Relaxed structures: amorphous Zr60Al40 oxide

A learned potential made each cell by melting and quenching, and DFT then relaxed it at 0 K.

A cell of the glass, with its volume free (Al14O63Zr21), relaxed in r2SCAN+rVV10:
98
Lattice="10.4654 0 0 0 10.4654 0 0 0 10.4654" pbc="T T T"
Al 2.861 4.52 0.193
Zr 1.194 7.163 0.294
Zr 2.814 0.255 0.375
O 6.102 2.753 0.383
O 8.92 8.925 0.371
O 8.57 3.573 0.504
O 1.097 4.483 0.464
O 6.084 9.366 0.695
Zr 6.789 0.942 0.858
O 3.337 2.236 0.851
Zr 6.458 4.726 0.952
O 0.827 1.044 1.109
Zr 10.415 3.151 1.238
O 7.499 6.581 1.294
O 10.02 6.67 1.351
O 8.765 0.703 1.523
O 5.198 6.206 1.908
O 3.282 4.504 2.02
O 2.957 9.746 2.012
O 2.335 7.122 2.126
Zr 6.258 7.946 2.112
Al 9.027 9.517 2.059
Al 3.141 2.837 2.508
O 6.243 0.921 2.714
O 0.159 9.534 2.749
O 6.739 3.901 2.768
Al 0.854 0.76 2.986
O 1.483 2.48 2.977
O 10.222 4.279 2.982
Al 9.85 5.991 2.96
O 7.94 8.711 3.16
Zr 3.738 6.02 3.328
Zr 1.837 8.613 3.404
O 4.939 8.049 3.635
O 8.296 6.137 3.868
O 3.984 2.301 3.972
Al 5.639 1.655 4.109
O 0.361 7.028 4.068
O 2.073 0.12 4.212
O 10.088 1.337 4.165
Zr 7.138 4.489 4.58
O 2.368 4.809 4.608
O 5.054 5.159 4.724
Zr 0.48 3.161 4.782
O 2.878 7.549 4.877
Zr 8.566 7.845 5.01
O 5.052 0.374 5.244
O 9.036 3.818 5.232
Al 3.188 0.977 5.338
O 6.197 2.779 5.382
Zr 4.658 8.731 5.504
Al 9.586 0.534 5.703
O 9.81 9.231 5.71
O 6.797 8.335 5.771
Zr 1.463 6.266 5.903
O 7.908 0.758 6.012
O 2.346 2.473 5.984
Zr 3.991 3.952 6.039
O 9.789 6.606 6.414
O 7.476 5.416 6.512
O 3.118 9.972 6.456
O 0.609 4.399 6.627
O 0.043 1.696 6.654
Al 9.272 4.877 6.669
Zr 6.361 1.182 7.027
O 3.054 5.531 7.022
O 4.844 7.488 7.024
O 4.471 2.135 7.295
O 1.388 7.782 7.288
Al 6.556 8.107 7.581
O 5.233 4.595 7.702
Al 10.021 7.976 7.674
O 5.994 9.804 7.89
Zr 1.138 2.688 8.009
Al 7.033 4.524 7.974
O 8.873 4.016 8.13
O 8.232 7.912 8.108
Zr 2.049 9.522 8.074
O 10.361 9.672 8.251
O 6.794 2.752 8.373
Zr 4.319 6.196 8.588
O 1.927 0.936 8.888
O 2.756 3.551 9.025
O 10.301 6.917 9.194
O 5.826 7.626 9.245
Zr 4.663 2.714 9.3
Al 8.491 2.746 9.327
O 3.523 9.102 9.404
O 8.099 0.96 9.514
O 10.266 2.279 9.537
O 7.189 5.41 9.501
Al 5.27 9.385 9.51
O 4.9 0.7 9.918
O 2.755 6.221 9.895
Zr 9.98 0.152 10.024
Zr 8.457 7.021 10.032
O 4.671 4.675 10.213
O 1.223 9.159 10.365

A cell of the glass, with its volume free (Al14O63Zr21), relaxed in r2SCAN+rVV10:
98
Lattice="10.4441 0 0 0 10.4441 0 0 0 10.4441" pbc="T T T"
O 4.35 7.44 0.077
O 7.755 6.557 0.313
O 2.222 0.992 0.361
O 4.954 2.164 0.43
Al 8.52 4.989 0.445
O 1.71 5.868 0.542
Al 0.582 1.567 0.619
O 7.029 4.075 0.704
Zr 5.72 6.078 0.731
Al 1.144 7.57 0.718
O 8.606 9.456 0.77
O 4.342 10.072 0.801
Zr 3.225 3.132 1.054
O 1.063 3.183 1.09
O 7.24 0.952 1.308
O 2.26 8.68 1.403
O 4.44 4.717 1.494
Al 4.093 8.386 1.651
O 5.874 7.924 1.908
O 0.239 0.486 2.008
O 0.069 7.066 2.033
Zr 5.384 0.812 2.134
O 9.146 4.697 2.087
Zr 0.721 4.957 2.127
Zr 2.207 10.418 2.53
O 3.392 1.698 2.637
Zr 8.726 0.037 2.679
Zr 7.425 3.683 2.859
O 2.539 4.042 2.888
O 3.652 6.995 2.99
O 6.265 5.617 3.057
O 8.7 2.104 3.157
O 3.968 9.508 3.217
O 5.804 2.595 3.385
O 8.641 8.431 3.496
Zr 4.257 5.137 3.601
O 6.685 10.177 3.572
Zr 6.714 7.854 3.722
O 1.054 5.72 3.928
O 1.363 8.99 4.009
Al 2.437 2.625 4.128
Zr 10.408 7.462 4.061
O 1.99 0.94 4.521
O 9.776 0.312 4.671
O 0.791 3.216 4.767
O 7.84 3.94 4.828
Zr 3.367 8.061 4.809
O 3.835 3.418 4.935
Zr 9.277 2.319 5.169
O 5.378 8.696 5.291
Al 0.97 10.18 5.35
Al 6.335 10.408 5.343
O 3.974 6.181 5.384
O 9.547 6.242 5.423
O 7.063 6.844 5.432
O 7.26 1.525 5.578
Zr 5.69 2.814 5.658
O 1.588 7.186 5.785
Zr 0.823 5.066 5.884
O 4.888 0.835 5.958
O 5.991 4.725 6.311
O 2.64 9.455 6.33
O 7.453 9.467 6.358
O 9.622 3.939 6.648
Zr 7.999 5.366 6.574
O 0.027 9.33 6.723
Al 6.582 7.936 6.766
Al 3.86 0.048 7.131
O 9.444 1.385 7.065
O 2.433 4.37 7.129
Al 8.91 10.15 7.082
Zr 4.351 5.366 7.418
O 5.16 7.33 7.634
O 4.688 3.091 7.688
O 0.388 6.075 7.741
Zr 1.296 7.965 7.71
O 7.884 7.195 7.89
Al 2.764 2.833 8.109
O 2.958 1.109 8.211
O 7.665 4.14 8.293
O 2.866 6.62 8.359
Zr 9.276 2.848 8.512
O 4.653 9.725 8.531
O 0.944 2.99 8.567
O 8.415 9.832 8.758
Al 4.039 8.006 8.877
O 7.368 1.781 9.111
O 2.434 8.968 9.135
Zr 1.319 4.968 9.156
O 5.405 5.231 9.28
Zr 5.993 3.212 9.388
O 3.089 3.805 9.586
Al 3.317 0.021 9.728
O 0.171 7.798 9.68
Zr 8.641 8.034 9.674
O 9.811 4.599 9.836
O 9.608 1.507 10.122
Al 8.109 0.517 10.179

A cell of the glass, with its volume free (Al14O63Zr21), relaxed in r2SCAN+rVV10:
98
Lattice="10.506 0 0 0 10.506 0 0 0 10.506" pbc="T T T"
O 3.38 5.483 0.057
O 7.097 9.374 0.069
O 5.769 6.597 0.366
Zr 0.493 1.96 0.515
O 9.482 0.287 0.649
O 4.387 2.969 0.913
Zr 9.323 5.697 0.907
Zr 1.845 6.647 0.955
O 9.479 3.536 1.102
O 2.142 0.704 1.264
O 1.44 8.67 1.351
Al 5.947 2.188 1.614
Zr 4.707 5.197 1.714
Zr 6.65 8.04 1.676
O 6.342 3.857 2.224
O 0.626 5.513 2.181
O 8.368 7.138 2.169
Al 8.77 0.311 2.28
O 3.337 6.72 2.295
O 1.043 2.666 2.448
O 7.43 1.495 2.503
Zr 3.07 2.083 2.495
O 5.215 9.051 2.742
O 4.932 1.271 2.79
Al 10.38 3.988 2.868
O 7.701 9.555 2.897
O 5.699 6.512 2.995
Al 0.92 9.214 2.957
O 3.396 4.117 3.108
O 10.35 0.127 3.212
O 8.893 5.036 3.158
O 9.383 2.577 3.6
O 10.452 7.903 3.606
Zr 7.606 3.402 3.822
Al 9.024 6.764 3.837
Zr 6.234 0.05 3.917
Zr 4.191 7.674 3.911
O 2.477 1.241 4.2
O 2.191 8.933 4.253
Zr 0.482 1.654 4.5
Al 2.437 4.699 4.476
O 0.83 3.909 4.619
O 2.471 6.437 4.773
O 6.719 1.922 4.988
Al 1.034 7.471 4.977
O 4.842 9.373 5.219
O 10.183 6.17 5.258
O 8.007 7.385 5.255
O 8.088 4.335 5.585
O 5.097 6.865 5.611
O 7.291 10.022 5.706
O 3.262 4.23 5.93
Zr 2.994 10.276 5.92
O 1.045 0.54 6.153
O 9.635 2.271 6.175
Zr 10.157 4.445 6.399
Zr 6.456 8.273 6.445
O 3.916 1.354 6.498
Al 4.434 5.512 6.491
Al 9.296 7.285 6.539
O 0.33 8.227 6.468
O 5.565 4.124 6.557
Zr 7.632 1.303 6.739
Al 4.198 2.994 6.845
Al 7.166 4.667 7.08
O 8.881 5.69 7.531
O 2.653 9.126 7.532
O 0.975 3.441 7.614
O 1.038 6.078 7.564
Zr 0.262 1.443 7.795
O 8.251 8.133 7.811
O 6.189 0.829 7.915
O 3.646 6.039 7.935
O 6.438 6.176 7.93
O 9.008 0.316 8.047
O 7.618 3.178 7.985
Al 1.367 7.895 7.963
O 5.534 8.672 8.216
O 3.716 3.406 8.478
Zr 2.039 4.856 8.817
Al 7.951 6.52 8.857
O 0.416 8.897 9.161
Zr 4.538 7.204 9.349
O 1.261 0.788 9.374
O 9.816 2.449 9.373
Zr 9.055 9.36 9.549
Zr 5.619 10.391 9.536
O 2.403 7.571 9.568
O 3.831 0.808 9.715
Al 3.521 2.509 9.933
Zr 8.046 3.034 9.946
O 7.917 5.031 10.013
O 0.526 5.657 10.178
O 8.799 7.356 10.168
Zr 2.34 9.732 10.182
O 1.923 3.189 10.322
O 6.553 1.725 10.503
O 4.283 8.963 10.452

A cell of the glass, with its volume free (Al14O63Zr21), relaxed in r2SCAN+rVV10:
98
Lattice="10.7092 0 0 0 10.7092 0 0 0 10.7092" pbc="T T T"
O 4.364 3.494 0.041
Zr 5.074 7.17 0.062
O 6.853 10.617 0.113
O 1.957 2.472 0.179
O 4.592 9.163 0.347
Al 6.117 3.686 0.49
O 1.86 4.993 0.582
O 5.832 5.409 0.919
O 8.036 4.112 1.047
Zr 9.806 0.774 1.059
Zr 2.753 9.399 1.065
Zr 3.682 1.919 1.231
O 6.918 7.724 1.225
O 0.818 10.318 1.187
O 5.746 2.169 1.472
Al 1.284 3.542 1.531
O 3.573 7.381 1.558
Al 6.766 0.781 1.659
O 8.82 9.432 1.749
O 10.577 2.494 1.779
O 0.227 6.999 1.768
O 8.266 1.496 2.203
O 3.728 0.149 2.317
Al 7.319 8.857 2.534
O 2.713 3.145 2.617
Zr 0.077 8.965 2.553
Zr 6.833 5.84 2.689
Zr 9.05 3.497 2.833
O 2.069 8.799 2.946
O 6.274 10.251 2.897
O 0.378 4.368 3.047
O 8.949 5.583 3.248
Al 0.01 6.128 3.326
O 6.899 3.937 3.504
O 5.056 6.111 3.513
Zr 3.437 7.235 3.592
Al 4.654 10.264 3.722
O 10.41 10.533 3.689
O 7.368 7.638 3.763
O 1.8 6.112 3.965
O 10.239 7.728 4.246
Zr 2.163 4.076 4.41
O 4.43 8.742 4.623
O 4.111 0.705 4.914
O 8.886 3.084 4.914
Al 8.608 7.602 4.981
O 1.422 2.247 5.137
Al 7.073 3.329 5.119
Al 2.48 0.907 5.629
O 8.462 9.263 5.618
Zr 10.497 9.917 5.561
O 3.505 4.634 5.695
O 6.303 1.912 5.873
O 1.784 10.052 5.971
O 0.892 4.677 6.166
Zr 10.456 2.97 6.324
O 8.614 6.471 6.303
Al 4.985 0.852 6.524
O 10.078 0.905 6.45
Al 4.692 8.361 6.538
O 6.787 4.256 6.597
O 3.069 7.418 6.63
O 5.827 9.905 6.663
O 5.88 7.109 6.788
O 3.298 1.42 7.092
Al 7.071 5.924 7.117
O 10.679 8.565 7.142
Al 7.549 9.683 7.055
Zr 2.546 5.507 7.232
Zr 6.961 2.423 7.829
O 7.925 0.514 7.897
O 8.946 3.027 7.851
Zr 1.875 8.8 7.984
O 0.642 2.45 8.094
Zr 9.658 6.976 8.132
O 3.886 9.308 8.059
O 8.309 8.58 8.229
O 5.391 1.249 8.316
O 1.142 6.749 8.343
Zr 9.931 0.894 8.569
O 2.753 3.938 8.557
O 1.2 0.047 8.67
O 7.98 5.718 8.664
Zr 2.37 1.796 8.881
Zr 5.192 10.191 9.424
O 6.193 8.346 9.456
O 6.81 3.37 9.592
O 10.395 5.221 9.629
O 3.793 6.15 9.56
Zr 8.826 4.068 9.792
Al 3.187 4.594 10.133
O 9.728 7.604 10.122
O 1.9 8.41 10.136
O 9.48 10.323 10.07
O 9.549 2.125 10.186
O 3.538 0.563 10.305
Zr 8.08 8.831 10.311
Zr 0.862 6.658 10.56
